Relaxed point defects in NbPO5 (P212121)

Each is one defect in a periodic cell, named by the atoms that it adds and removes. Nearby atoms may have rearranged, and its site needn't be the most stable one. Unless it was free, the lattice is the bulk crystal's, which may come from another functional.

O in place of one Nb atom (Nb15O81P16, charge -4, atomic moments summing to 0.9 μB), loosely relaxed in r2SCAN:
112
Lattice="10.6385 6.6786 0 10.6385 -6.6786 0 0 6.6786 -11.292" pbc="T T T"
O 8.126 8.094 -11.215
O 13.469 8.126 -11.111
O 18.82 8.098 -11.136
O 13.478 1.753 -11.029
O 14.802 4.162 -10.567
Nb 6.522 7.232 -10.609
Nb 11.904 7.206 -10.582
Nb 17.278 7.281 -10.552
O 4.173 3.88 -10.398
O 9.292 3.933 -10.417
O 9.039 10.59 -10.365
O 13.027 0.963 -10.116
O 10.25 6.17 -9.961
O 20.743 6.186 -9.958
O 4.933 6.175 -9.887
O 15.483 6.438 -9.816
O 13.073 5.728 -9.73
O 7.785 5.805 -9.675
P 9.164 5.177 -9.566
P 14.529 5.3 -9.59
P 19.703 5.257 -9.554
O 18.243 5.777 -9.584
P 3.956 5.078 -9.414
O 2.544 5.396 -9.229
O 6.564 8.271 -8.879
O 6.546 1.684 -8.84
O 11.569 2.142 -8.832
O 11.901 8.074 -8.795
O 14.738 4.764 -8.165
O 19.854 4.739 -8.078
O 9.409 4.768 -8.099
O 4.584 4.595 -8.05
P 11.997 2.027 -7.438
P 6.742 8.518 -7.387
P 12.129 8.554 -7.367
P 6.827 1.819 -7.346
O 13.517 9.173 -7.286
O 8.21 2.43 -7.161
O 13.459 2.469 -7.153
O 8.148 9.026 -7.111
O 11.051 9.581 -7.05
O 16.333 2.835 -6.914
O 11.92 0.617 -6.768
O 6.808 0.432 -6.7
O 5.763 2.665 -6.666
O 6.531 7.186 -6.658
O 11.068 2.906 -6.548
Nb 14.646 3.891 -6.397
Nb 20.023 3.855 -6.386
O 12.012 7.375 -6.419
Nb 4.111 3.844 -6.321
Nb 9.373 3.901 -6.317
O 2.541 4.901 -5.951
O 13.086 4.86 -5.895
O 7.733 4.835 -5.819
O 18.453 4.718 -5.666
O 10.472 -1.465 -5.589
O 15.769 5.237 -5.562
O 10.371 5.317 -5.536
O 5.126 5.105 -5.303
Nb 12.032 -0.465 -5.141
Nb 6.717 -0.584 -4.959
Nb 6.701 6.148 -4.951
Nb 12.001 6.055 -4.846
O 3.803 2.674 -4.694
O 20.197 2.717 -4.734
O 14.663 2.876 -4.654
O 9.201 2.865 -4.59
O 13.664 0.604 -4.534
O 8.373 7.228 -4.531
O 8.331 0.54 -4.36
O 13.69 7.011 -4.25
O 5.492 0.914 -4.16
O 10.794 0.952 -4.233
O 16.115 0.927 -4.118
P 4.077 1.4 -3.896
P 9.417 1.511 -3.902
P 14.725 1.523 -3.937
O 10.805 7.423 -3.893
P 9.446 8.118 -3.905
O 12.095 -1.361 -3.327
O 12.009 4.885 -3.307
O 6.696 -1.441 -3.201
O 6.884 5.347 -3.151
O 14.444 1.728 -2.459
O 19.661 1.796 -2.502
O 3.888 1.716 -2.417
O 9.302 1.737 -2.4
P 11.816 -1.788 -1.884
O 10.434 -2.404 -1.786
P 6.472 -1.918 -1.751
O 5.169 4.125 -1.848
P 6.535 4.79 -1.766
O 15.706 4.156 -1.727
P 11.882 4.822 -1.716
O 12.939 -2.729 -1.453
O 10.479 4.182 -1.507
O 7.604 3.773 -1.415
O 7.544 -2.848 -1.325
O 12.907 3.729 -1.305
O 12.129 6.137 -1.147
O 11.874 -0.538 -0.99
O 6.459 -0.632 -0.903
O 17.155 -0.728 -0.79
Nb 3.904 2.876 -0.798
Nb 9.443 -3.957 -0.738
Nb 9.248 2.813 -0.669
Nb 14.565 2.785 -0.71
O 10.949 -4.718 -0.423
O 16.141 1.798 -0.258
O 5.457 1.865 -0.152
O 10.797 1.889 -0.017

O in place of one P atom (Nb16O81P15, charge +1), loosely relaxed in r2SCAN:
112
Lattice="10.6385 6.6786 0 10.6385 -6.6786 0 0 6.6786 -11.292" pbc="T T T"
O 8.198 8.1 -11.154
O 13.425 8.28 -11.206
O 8.176 1.499 -11.107
O 2.86 8.138 -11.149
Nb 11.996 0.497 -10.555
Nb 6.609 7.183 -10.592
Nb 11.883 7.273 -10.636
Nb 17.313 7.186 -10.534
O 9.435 3.873 -10.358
O 9.208 10.563 -10.427
O 3.984 3.922 -10.295
O 14.604 3.916 -10.29
O 21.017 6.038 -10.135
O 4.971 6.167 -10.006
O 10.271 6.202 -10.027
O 15.645 6.156 -9.967
O 7.823 5.707 -9.788
O 13.15 5.892 -9.821
P 9.231 5.179 -9.582
P 19.902 5.153 -9.596
O 18.55 5.861 -9.646
P 3.921 5.209 -9.471
P 14.499 5.249 -9.545
O 2.538 5.838 -9.52
O 6.518 1.543 -8.859
O 11.777 1.498 -8.886
O 11.835 8.186 -8.867
O 6.582 8.089 -8.838
O 20.189 4.793 -8.145
O 9.441 4.876 -8.094
O 4.234 4.866 -8.024
O 14.599 4.981 -8.041
P 6.754 1.872 -7.379
P 12.056 1.892 -7.416
P 12.104 8.524 -7.399
P 6.731 8.582 -7.398
O 13.418 2.552 -7.347
O 13.472 9.168 -7.278
O 8.143 2.474 -7.234
O 8.131 9.14 -7.229
O 16.298 2.95 -7.13
O 10.953 2.824 -6.956
O 5.691 2.845 -6.909
O 10.998 9.423 -6.881
O 6.637 0.572 -6.595
O 12.051 0.604 -6.596
O 12.093 7.197 -6.608
O 6.51 7.382 -6.469
Nb 9.316 3.916 -6.353
Nb 14.656 3.896 -6.377
Nb 20.014 3.885 -6.374
Nb 4.047 3.87 -6.309
O 18.421 4.838 -5.897
O 2.466 4.821 -5.821
O 7.764 4.891 -5.835
O 13.087 4.746 -5.597
O 10.45 -1.473 -5.535
O 15.751 5.175 -5.501
O 5.108 5.176 -5.404
O 10.439 5.179 -5.427
Nb 6.705 -0.586 -4.959
Nb 12.032 -0.545 -4.953
O 14.73 2.644 -4.851
Nb 11.993 6.143 -4.936
Nb 6.661 6.167 -4.897
O 3.958 2.67 -4.725
O 9.272 2.768 -4.718
O 19.886 2.823 -4.702
O 8.341 0.478 -4.417
O 8.325 7.206 -4.374
O 13.638 0.491 -4.268
O 13.619 7.116 -4.2
O 10.796 7.642 -4.16
O 10.801 0.878 -4.126
O 5.472 0.807 -4.037
P 9.407 1.451 -3.952
P 4.097 1.418 -3.854
P 14.719 1.479 -3.862
P 9.398 8.187 -3.937
O 16.087 0.82 -3.84
O 6.816 -1.578 -3.239
O 12.077 -1.546 -3.237
O 6.784 5.165 -3.192
O 11.776 5.446 -2.887
O 9.179 1.736 -2.469
O 19.814 1.822 -2.455
O 14.377 2.05 -2.478
O 11.361 4.241 -2.461
O 3.93 1.853 -2.398
O 10.113 4.372 -1.888
P 6.584 -1.875 -1.756
P 11.872 -1.864 -1.758
P 6.535 4.803 -1.733
O 10.506 -2.517 -1.595
O 15.76 -2.409 -1.56
O 15.819 4.229 -1.575
O 7.656 -2.833 -1.259
O 12.969 -2.793 -1.27
O 7.55 3.755 -1.321
O 6.655 -0.552 -0.991
O 11.91 -0.545 -0.984
O 17.351 -0.616 -0.884
Nb 9.213 2.734 -0.769
O 12.821 5.669 -0.813
Nb 9.327 -3.928 -0.726
Nb 3.97 2.817 -0.677
Nb 14.669 2.809 -0.662
O 12.673 4.377 -0.729
O 10.851 -5.02 -0.279
O 16.152 1.826 -0.186
O 10.848 1.942 -0.234
O 5.53 1.883 -0.104

O in place of one P atom (Nb16O81P15, charge +3), loosely relaxed in r2SCAN:
112
Lattice="10.6385 6.6786 0 10.6385 -6.6786 0 0 6.6786 -11.292" pbc="T T T"
O 13.476 8.17 -11.225
O 8.197 1.458 -11.074
O 2.819 8.096 -11.149
O 8.152 8.095 -11.052
Nb 11.882 7.243 -10.635
O 3.679 3.965 -10.505
Nb 6.473 7.122 -10.497
Nb 17.361 7.096 -10.498
O 9.501 10.632 -10.454
O 9.37 3.931 -10.357
Nb 11.883 0.81 -10.307
O 14.521 3.906 -10.33
O 10.325 -0.436 -9.997
O 4.851 6.101 -10.014
O 15.642 6.114 -10.017
O 10.248 6.244 -9.989
O 18.536 5.705 -9.726
O 7.798 5.754 -9.688
O 2.361 5.886 -9.689
O 13.142 5.907 -9.742
P 3.709 5.176 -9.576
P 14.49 5.229 -9.555
P 19.97 5.174 -9.561
P 9.215 5.217 -9.532
O 11.849 8.322 -8.953
O 6.571 1.396 -8.801
O 11.781 1.861 -8.76
O 6.504 8.069 -8.783
O 3.972 4.767 -8.145
O 20.166 4.833 -8.101
O 9.497 4.88 -8.062
O 14.661 4.918 -8.07
P 12.087 8.616 -7.482
P 6.803 1.901 -7.37
P 6.769 8.601 -7.368
O 8.178 2.552 -7.309
O 8.173 9.167 -7.295
P 12.091 1.975 -7.22
O 13.496 9.089 -7.234
O 13.504 2.484 -7.124
O 16.359 2.98 -7.063
O 5.7 2.873 -6.995
O 11.043 9.559 -6.946
O 11.055 2.922 -6.684
O 11.901 7.246 -6.741
O 11.956 0.578 -6.641
O 6.766 0.679 -6.457
Nb 14.748 3.947 -6.35
O 6.603 7.427 -6.406
Nb 4.046 3.873 -6.344
Nb 9.305 3.94 -6.321
Nb 20.004 3.886 -6.333
O 2.478 4.826 -5.797
O 18.43 4.822 -5.807
O 7.773 4.908 -5.823
O 13.114 4.868 -5.752
O 10.441 -1.471 -5.477
O 5.13 5.213 -5.539
O 15.781 5.266 -5.504
O 10.438 5.201 -5.333
Nb 11.992 6.247 -5.128
Nb 6.745 -0.536 -4.889
Nb 12.021 -0.544 -4.949
Nb 6.656 6.171 -4.875
O 4.019 2.71 -4.731
O 9.174 2.746 -4.722
O 19.992 2.688 -4.745
O 14.815 2.773 -4.742
O 13.63 0.587 -4.398
O 8.353 7.125 -4.281
O 13.595 7.17 -4.286
O 8.373 0.434 -4.222
O 10.825 0.942 -4.103
O 5.457 0.805 -3.997
O 10.837 7.51 -3.975
O 16.072 0.798 -3.866
P 4.086 1.44 -3.876
P 9.424 1.481 -3.901
P 14.726 1.507 -3.893
P 9.434 8.109 -3.874
O 12.432 4.601 -3.311
O 6.77 -1.573 -3.191
O 12.085 -1.505 -3.219
O 6.737 5.092 -3.208
O 11.517 3.76 -2.751
O 14.368 1.958 -2.463
O 3.877 1.835 -2.411
O 19.801 1.839 -2.423
O 9.239 1.883 -2.43
O 10.617 4.43 -2.046
P 11.849 -1.896 -1.761
P 6.51 -1.879 -1.723
P 6.562 4.794 -1.723
O 10.473 -2.53 -1.617
O 15.756 4.204 -1.569
O 15.833 -2.516 -1.498
O 12.901 4.856 -1.439
O 12.941 -2.854 -1.31
O 7.679 3.859 -1.269
O 7.58 -2.854 -1.228
O 11.866 5.34 -1.014
O 6.599 -0.588 -0.91
O 11.906 -0.611 -0.934
O 17.314 -0.58 -0.936
Nb 9.224 -3.869 -0.71
Nb 14.755 2.656 -0.669
Nb 3.934 2.791 -0.689
Nb 9.144 2.637 -0.625
O 10.873 1.912 -0.267
O 10.826 -4.897 -0.206
O 5.484 1.813 -0.06
O 16.239 1.829 -0.122

O in place of one P atom (Nb16O81P15, charge -1), loosely relaxed in r2SCAN:
112
Lattice="10.6385 6.6786 0 10.6385 -6.6786 0 0 6.6786 -11.292" pbc="T T T"
O 2.889 8.095 -11.188
O 8.222 1.446 -11.087
O 13.555 8.123 -11.074
O 8.212 8.176 -11.052
Nb 1.219 7.052 -10.713
Nb 11.989 7.26 -10.645
Nb 17.168 7.269 -10.631
Nb 6.519 7.224 -10.531
O 9.488 10.742 -10.524
O 14.536 3.926 -10.355
O 9.237 3.981 -10.339
O 4.173 3.897 -10.238
O 10.26 6.242 -10.031
O 15.559 6.167 -9.993
O 4.931 6.235 -9.926
O 10.227 -0.371 -9.756
O 2.496 5.731 -9.719
O 18.411 5.719 -9.719
P 19.817 5.23 -9.554
O 13.085 5.822 -9.634
O 7.806 5.885 -9.608
P 3.888 5.189 -9.497
P 14.48 5.216 -9.533
P 9.2 5.28 -9.547
O 11.918 1.598 -8.881
O 11.781 8.295 -8.923
O 6.517 1.509 -8.836
O 6.542 8.249 -8.825
O 20.006 4.683 -8.128
O 9.486 4.907 -8.074
O 14.743 4.852 -8.065
O 4.118 4.933 -8.003
P 12.1 8.63 -7.482
P 6.767 1.872 -7.391
P 12.104 1.89 -7.437
O 8.157 2.506 -7.267
P 6.772 8.539 -7.342
O 13.5 9.181 -7.342
O 13.491 2.493 -7.174
O 8.182 9.052 -7.129
O 5.701 2.844 -6.906
O 11.029 2.863 -6.913
O 16.373 2.888 -6.909
O 11.051 9.548 -6.902
O 12.024 7.287 -6.689
O 12.005 0.608 -6.583
O 6.569 7.243 -6.559
O 6.717 0.601 -6.543
Nb 9.371 3.878 -6.403
Nb 4.055 3.894 -6.322
Nb 14.699 3.874 -6.343
Nb 20.002 3.89 -6.332
O 2.46 4.807 -5.793
O 18.417 4.8 -5.787
O 7.808 4.85 -5.825
O 13.106 4.852 -5.808
O 10.436 -1.435 -5.543
O 15.762 5.212 -5.462
O 5.136 5.141 -5.401
O 10.442 5.203 -5.444
Nb 11.998 6.214 -5.102
Nb 12.034 -0.524 -4.965
Nb 6.701 -0.559 -4.913
Nb 6.726 6.12 -4.903
O 3.897 2.663 -4.751
O 14.693 2.749 -4.701
O 9.304 2.762 -4.728
O 20.033 2.784 -4.656
O 8.359 7.211 -4.366
O 8.36 0.488 -4.321
O 13.677 0.497 -4.349
O 13.633 7.077 -4.274
O 5.468 0.858 -4.057
O 10.824 0.897 -4.057
O 10.836 7.53 -4.066
O 16.133 0.835 -3.996
P 4.068 1.417 -3.881
P 9.429 1.477 -3.906
P 14.753 1.464 -3.86
P 9.45 8.154 -3.863
O 12.15 4.814 -3.32
O 6.79 -1.478 -3.172
O 12.058 -1.516 -3.241
O 6.828 5.124 -3.209
O 11.413 4.01 -2.624
O 3.866 1.793 -2.428
O 14.476 1.841 -2.42
O 19.868 1.769 -2.395
O 9.206 1.855 -2.441
O 10.329 4.49 -2.152
P 11.83 -1.882 -1.771
P 6.554 -1.882 -1.707
P 6.541 4.777 -1.734
O 10.437 -2.44 -1.605
O 5.173 4.152 -1.611
O 15.77 4.272 -1.599
O 7.597 -2.883 -1.299
O 12.911 -2.87 -1.348
O 7.651 3.83 -1.287
O 12.002 -0.598 -0.952
O 17.265 -0.601 -0.953
O 12.945 3.82 -0.993
O 6.663 -0.601 -0.859
O 11.651 6.139 -0.902
Nb 3.864 2.752 -0.677
Nb 14.453 2.964 -0.728
Nb 9.293 -3.927 -0.624
Nb 9.22 2.714 -0.646
O 10.897 1.903 -0.277
O 16.205 1.842 -0.168
O 10.879 -4.716 -0.103
O 5.54 1.867 -0.127

O in place of one P atom (Nb16O81P15, charge -3), loosely relaxed in r2SCAN:
112
Lattice="10.6385 6.6786 0 10.6385 -6.6786 0 0 6.6786 -11.292" pbc="T T T"
O 13.525 8.091 -11.192
O 8.175 1.48 -11.125
O 8.167 8.143 -11.136
O 2.806 8.193 -11.148
Nb 11.84 7.339 -10.654
Nb 11.923 0.54 -10.556
Nb 6.707 7.262 -10.628
Nb 17.191 7.264 -10.588
O 9.402 3.938 -10.392
O 3.859 3.965 -10.361
O 14.584 3.975 -10.401
O 9.277 10.663 -10.436
O 4.939 6.187 -10.033
O 10.243 6.247 -9.955
O 15.537 6.238 -10.021
O 10.231 -0.435 -9.945
O 7.797 5.733 -9.722
O 13.068 5.839 -9.699
O 18.406 5.825 -9.673
P 9.213 5.207 -9.551
P 19.798 5.228 -9.576
P 14.453 5.261 -9.579
P 3.876 5.258 -9.533
O 2.505 5.927 -9.485
O 11.775 1.604 -8.855
O 11.885 8.322 -8.933
O 6.542 1.534 -8.845
O 6.542 8.168 -8.849
O 4.194 4.834 -8.083
O 9.436 4.823 -8.09
O 20.048 4.823 -8.113
O 14.761 4.877 -8.131
P 6.815 1.862 -7.376
P 12.103 1.877 -7.393
P 12.112 8.523 -7.421
P 6.77 8.557 -7.397
O 13.515 2.43 -7.295
O 13.504 9.159 -7.25
O 8.21 2.417 -7.227
O 8.191 9.1 -7.245
O 16.372 2.888 -6.971
O 11.054 9.554 -6.975
O 5.755 2.858 -6.921
O 11.07 2.854 -6.858
O 11.972 7.246 -6.674
O 6.649 0.561 -6.589
O 12.011 0.564 -6.615
O 6.645 7.28 -6.555
Nb 4.077 3.87 -6.375
Nb 14.636 3.93 -6.393
Nb 20.041 3.855 -6.396
Nb 9.42 3.915 -6.302
O 13.099 4.798 -5.913
O 2.484 4.804 -5.816
O 7.766 4.804 -5.817
O 18.437 4.777 -5.836
O 10.458 -1.486 -5.513
O 5.114 5.223 -5.482
O 10.421 5.202 -5.475
O 15.764 5.202 -5.491
Nb 6.725 -0.603 -4.961
Nb 12.037 -0.565 -4.958
Nb 6.708 6.103 -4.944
O 14.668 2.743 -4.762
O 9.313 2.742 -4.682
O 19.996 2.738 -4.736
O 4.117 2.778 -4.706
Nb 12.078 6.085 -4.736
O 8.397 0.436 -4.443
O 13.688 0.49 -4.376
O 8.376 7.152 -4.396
O 13.747 7.219 -4.438
O 10.836 0.867 -4.081
O 5.564 0.856 -4.011
O 16.146 0.865 -4.004
O 10.824 7.551 -3.981
P 9.426 1.426 -3.911
P 4.177 1.469 -3.911
P 14.757 1.476 -3.926
P 9.429 8.131 -3.908
O 12.271 5.116 -3.333
O 6.804 -1.587 -3.232
O 12.095 -1.51 -3.223
O 6.787 5.144 -3.197
O 3.877 1.816 -2.452
O 19.732 1.82 -2.463
O 14.474 1.86 -2.469
O 9.133 1.664 -2.438
O 9.927 4.309 -1.981
P 6.529 -1.882 -1.751
P 11.808 -1.883 -1.76
O 10.414 -2.49 -1.692
O 15.643 -2.367 -1.669
P 6.445 4.803 -1.741
O 15.775 4.198 -1.626
O 12.863 -2.86 -1.298
O 7.589 -2.846 -1.245
O 7.368 3.724 -1.218
O 12.887 3.809 -1.151
O 6.621 -0.57 -0.99
Nb 9.301 3.061 -0.964
O 11.852 -0.597 -0.943
O 17.236 -0.582 -0.93
Nb 9.265 -3.921 -0.719
Nb 3.942 2.793 -0.717
Nb 14.52 2.812 -0.728
O 12.124 5.866 -0.659
O 10.826 -4.885 -0.269
O 12.062 4.499 -0.277
O 5.472 1.893 -0.161
O 10.852 1.941 -0.249
O 16.166 1.939 -0.078

O in place of one P atom (Nb16O81P15, charge -5), loosely relaxed in r2SCAN:
112
Lattice="10.6385 6.6786 0 10.6385 -6.6786 0 0 6.6786 -11.292" pbc="T T T"
O 2.851 8.057 -11.195
O 10.803 2.135 -11.105
O 8.181 8.105 -11.123
O 13.532 8.118 -11.113
O 18.833 8.086 -11.137
Nb 1.246 6.875 -11.019
Nb 17.22 7.237 -10.651
Nb 6.672 7.309 -10.592
Nb 11.881 7.33 -10.624
O 14.453 3.947 -10.398
O 9.188 10.521 -10.367
O 9.054 4.062 -10.347
O 4.337 3.807 -10.16
O 20.854 6.084 -10.127
O 15.542 6.17 -10.084
O 4.957 6.208 -9.97
O 10.233 6.233 -9.986
O 2.53 5.577 -9.775
O 18.401 5.769 -9.655
P 14.464 5.237 -9.571
P 19.784 5.156 -9.594
O 13.091 5.871 -9.581
P 3.956 5.17 -9.538
P 9.138 5.307 -9.484
O 7.769 5.957 -9.45
O 11.876 1.268 -8.904
O 6.492 1.5 -8.875
O 11.848 8.341 -8.911
O 6.476 8.293 -8.832
O 14.868 4.815 -8.152
O 20.093 4.828 -8.115
O 9.486 4.874 -8.057
O 4.127 4.932 -8.01
P 12.108 1.769 -7.537
P 6.763 1.85 -7.416
O 13.485 2.447 -7.378
P 12.109 8.522 -7.401
P 6.784 8.569 -7.372
O 8.143 2.455 -7.273
O 2.859 2.488 -7.242
O 8.204 9.121 -7.249
O 5.694 2.838 -6.954
O 11.019 2.751 -7.039
O 11.055 9.539 -6.921
O 16.394 2.856 -6.835
O 11.992 7.226 -6.684
O 6.638 0.561 -6.599
O 6.718 7.258 -6.573
O 12.094 0.602 -6.51
Nb 4.065 3.902 -6.354
Nb 9.466 3.853 -6.355
Nb 14.599 3.86 -6.425
Nb 20.046 3.875 -6.372
O 13.108 4.828 -6.022
O 7.831 4.83 -5.777
O 18.429 4.77 -5.826
O 2.471 4.78 -5.745
O 10.454 -1.46 -5.52
O 10.481 5.091 -5.483
O 5.141 5.225 -5.484
O 15.741 5.161 -5.478
Nb 6.669 -0.625 -4.962
Nb 12.047 -0.544 -4.92
Nb 6.748 6.105 -4.929
O 14.543 2.692 -4.78
O 9.315 2.684 -4.73
O 20.003 2.745 -4.703
O 4.101 2.795 -4.68
Nb 12.101 6.045 -4.75
O 13.74 7.226 -4.454
O 8.385 0.399 -4.448
O 13.68 0.432 -4.228
O 8.323 7.211 -4.242
O 10.8 7.486 -4.096
O 10.816 0.84 -4.027
O 5.555 0.878 -4.049
O 16.126 0.893 -4.017
P 9.398 1.392 -3.916
P 4.165 1.477 -3.908
P 14.732 1.483 -3.861
P 9.462 8.151 -3.845
O 12.4 4.946 -3.466
O 6.747 -1.501 -3.197
O 12.025 -1.538 -3.198
O 6.741 5.097 -3.217
O 9.087 1.67 -2.457
O 3.882 1.769 -2.445
O 14.471 1.928 -2.43
O 19.955 1.866 -2.388
O 10.003 4.288 -1.842
P 6.421 4.731 -1.755
O 15.626 -2.417 -1.653
P 6.53 -1.896 -1.716
P 11.808 -1.885 -1.721
O 10.378 -2.364 -1.552
O 15.738 4.279 -1.587
O 0.741 0.383 -1.386
O 7.545 -2.931 -1.344
O 12.819 -2.941 -1.341
O 7.375 3.654 -1.285
O 17.278 -0.666 -0.945
O 6.698 -0.626 -0.881
O 12.014 -0.614 -0.901
Nb 9.301 3 -0.929
O 12.403 5.225 -0.926
Nb 3.855 2.711 -0.667
O 13.095 4.037 -0.729
Nb 9.336 -3.884 -0.581
Nb 14.536 2.885 -0.624
O 10.872 1.903 -0.26
O 16.202 1.84 -0.211
O 5.485 1.917 -0.14

O in place of one P atom (Nb16O81P15, charge +2, atomic moments summing to 0.8 μB), loosely relaxed in r2SCAN:
112
Lattice="10.6385 6.6786 0 10.6385 -6.6786 0 0 6.6786 -11.292" pbc="T T T"
O 2.851 8.076 -11.177
O 13.467 8.221 -11.153
O 8.213 1.436 -11.092
O 8.175 8.082 -11.113
Nb 6.542 7.166 -10.554
Nb 11.881 7.255 -10.599
Nb 17.378 7.077 -10.487
Nb 11.933 0.717 -10.364
O 3.97 3.902 -10.402
O 9.368 3.888 -10.365
O 9.339 10.595 -10.427
O 14.538 3.88 -10.271
O 10.374 -0.527 -10.064
O 4.882 6.174 -10.027
O 10.247 6.206 -10.024
O 15.68 6.071 -9.936
O 2.412 5.767 -9.828
O 7.793 5.734 -9.741
O 13.167 5.911 -9.747
P 3.81 5.185 -9.592
P 9.204 5.19 -9.573
O 18.585 5.781 -9.582
P 14.495 5.21 -9.505
P 19.985 5.154 -9.548
O 11.769 8.262 -8.884
O 6.553 1.453 -8.837
O 11.852 1.732 -8.79
O 6.512 8.079 -8.808
O 20.298 4.787 -8.111
O 3.995 4.894 -8.113
O 9.455 4.869 -8.096
O 14.59 4.912 -8.005
P 6.769 1.922 -7.393
P 6.74 8.592 -7.379
P 12.076 8.566 -7.419
O 8.166 2.51 -7.283
O 8.129 9.202 -7.309
O 13.448 9.194 -7.305
P 12.085 1.921 -7.245
O 13.481 2.465 -7.098
O 5.696 2.94 -7.053
O 16.304 2.938 -7.047
O 11.018 2.877 -6.791
O 10.983 9.422 -6.815
O 12.112 7.199 -6.684
O 11.947 0.54 -6.63
O 6.636 0.702 -6.488
Nb 4.04 3.896 -6.375
Nb 9.31 3.941 -6.354
O 6.616 7.399 -6.429
Nb 14.705 3.926 -6.287
Nb 19.982 3.89 -6.343
O 18.431 4.922 -5.92
O 2.464 4.811 -5.784
O 7.752 4.868 -5.825
O 13.098 4.771 -5.534
O 5.113 5.21 -5.508
O 10.426 5.249 -5.479
O 15.778 5.238 -5.48
O 10.44 -1.515 -5.439
Nb 11.989 6.212 -5.018
Nb 12.019 -0.569 -4.929
Nb 6.734 -0.516 -4.917
Nb 6.668 6.148 -4.878
O 4.026 2.675 -4.796
O 14.812 2.743 -4.69
O 9.245 2.787 -4.72
O 19.729 2.792 -4.709
O 13.647 0.545 -4.398
O 8.368 0.493 -4.313
O 8.355 7.116 -4.287
O 10.803 7.743 -4.255
O 13.603 7.165 -4.214
O 10.833 0.923 -4.126
O 5.462 0.804 -3.974
O 16.093 0.775 -3.871
P 4.094 1.454 -3.874
P 9.445 1.495 -3.935
P 14.735 1.459 -3.866
P 9.386 8.178 -3.941
O 6.829 -1.563 -3.223
O 12.106 -1.511 -3.19
O 6.745 5.093 -3.188
O 11.479 5.62 -2.957
O 10.916 4.427 -2.722
O 9.265 1.839 -2.452
O 19.867 1.815 -2.447
O 3.896 1.923 -2.43
O 14.388 1.852 -2.423
P 6.556 -1.903 -1.758
P 11.854 -1.874 -1.726
P 6.534 4.748 -1.716
O 10.481 -2.511 -1.591
O 15.828 4.12 -1.631
O 10.145 4.526 -1.626
O 15.741 -2.41 -1.503
O 13.252 5.312 -1.508
O 13.019 4.109 -1.419
O 7.646 -2.857 -1.268
O 7.52 3.674 -1.298
O 12.93 -2.832 -1.242
O 17.416 -0.682 -0.863
O 6.59 -0.614 -0.938
O 11.918 -0.571 -0.929
Nb 9.263 -3.914 -0.724
Nb 14.777 2.638 -0.653
Nb 9.185 2.684 -0.693
Nb 3.947 2.817 -0.676
O 10.857 -4.938 -0.215
O 16.251 1.718 -0.174
O 10.873 1.919 -0.229
O 5.509 1.857 -0.108

O in place of one P atom (Nb16O81P15, charge -2, atomic moments summing to 0.9 μB), loosely relaxed in r2SCAN:
112
Lattice="10.6385 6.6786 0 10.6385 -6.6786 0 0 6.6786 -11.292" pbc="T T T"
O 13.512 8.146 -11.176
O 8.185 1.474 -11.115
O 8.159 8.125 -11.099
O 2.805 8.203 -11.097
Nb 17.274 7.183 -10.557
Nb 6.7 7.252 -10.612
Nb 11.825 7.333 -10.637
Nb 11.927 0.589 -10.514
O 9.405 3.913 -10.389
O 3.848 3.954 -10.378
O 14.584 3.975 -10.386
O 9.234 10.541 -10.335
O 20.941 6.111 -10.092
O 4.919 6.178 -10.044
O 10.235 6.232 -9.985
O 15.577 6.221 -10.029
O 7.787 5.706 -9.739
O 18.481 5.818 -9.672
O 13.098 5.875 -9.715
P 9.207 5.194 -9.562
P 19.862 5.164 -9.571
P 14.471 5.268 -9.573
P 3.864 5.249 -9.535
O 2.472 5.881 -9.533
O 6.535 1.503 -8.856
O 11.855 8.315 -8.929
O 11.737 1.578 -8.836
O 6.521 8.138 -8.832
O 4.164 4.831 -8.091
O 9.434 4.83 -8.101
O 14.758 4.904 -8.119
O 20.13 4.889 -8.092
P 6.793 1.864 -7.385
P 12.087 1.886 -7.368
P 12.094 8.528 -7.418
P 6.764 8.577 -7.396
O 13.494 2.445 -7.312
O 8.178 9.145 -7.278
O 13.485 9.168 -7.266
O 8.183 2.429 -7.244
O 5.721 2.855 -6.955
O 16.357 2.906 -6.989
O 11.036 9.553 -6.963
O 11.045 2.853 -6.853
O 11.974 7.251 -6.671
O 6.633 0.573 -6.583
O 12.012 0.567 -6.602
O 6.651 7.322 -6.516
Nb 4.052 3.863 -6.371
Nb 14.632 3.937 -6.387
Nb 20.039 3.863 -6.383
Nb 9.387 3.933 -6.317
O 13.092 4.794 -5.902
O 2.473 4.808 -5.807
O 7.736 4.815 -5.828
O 18.434 4.802 -5.849
O 10.449 -1.492 -5.48
O 5.1 5.216 -5.487
O 10.382 5.232 -5.515
O 15.758 5.206 -5.482
Nb 6.718 -0.594 -4.959
Nb 12.031 -0.561 -4.94
Nb 6.686 6.115 -4.941
O 14.664 2.736 -4.761
Nb 12.044 6.08 -4.754
O 4.083 2.746 -4.721
O 19.951 2.73 -4.742
O 9.293 2.761 -4.691
O 8.376 0.457 -4.429
O 8.356 7.138 -4.355
O 13.723 7.18 -4.37
O 13.662 0.5 -4.334
O 10.822 0.879 -4.094
O 5.546 0.852 -4.003
O 16.119 0.852 -3.97
O 10.812 7.566 -3.99
P 9.417 1.446 -3.922
P 4.155 1.453 -3.896
P 14.74 1.485 -3.9
P 9.414 8.129 -3.907
O 12.106 5.053 -3.364
O 6.806 -1.59 -3.233
O 12.09 -1.515 -3.212
O 6.771 5.124 -3.202
O 19.74 1.84 -2.457
O 9.148 1.705 -2.448
O 3.88 1.838 -2.439
O 14.463 1.894 -2.445
P 6.54 -1.866 -1.75
O 10.43 -2.49 -1.656
P 11.823 -1.876 -1.745
O 9.94 4.394 -1.75
P 6.455 4.779 -1.747
O 15.641 -2.357 -1.645
O 15.793 4.209 -1.594
O 12.873 -2.859 -1.285
O 12.923 3.859 -1.344
O 7.606 -2.834 -1.244
O 7.359 3.676 -1.246
O 6.641 -0.552 -0.999
O 11.878 -0.584 -0.938
O 17.295 -0.625 -0.914
Nb 9.279 3.019 -0.921
O 12.41 5.971 -0.836
Nb 9.255 -3.902 -0.731
Nb 14.647 2.749 -0.665
Nb 3.957 2.807 -0.709
O 12.201 4.635 -0.538
O 10.821 -4.93 -0.269
O 5.467 1.889 -0.153
O 10.858 1.947 -0.24
O 16.214 1.87 -0.151
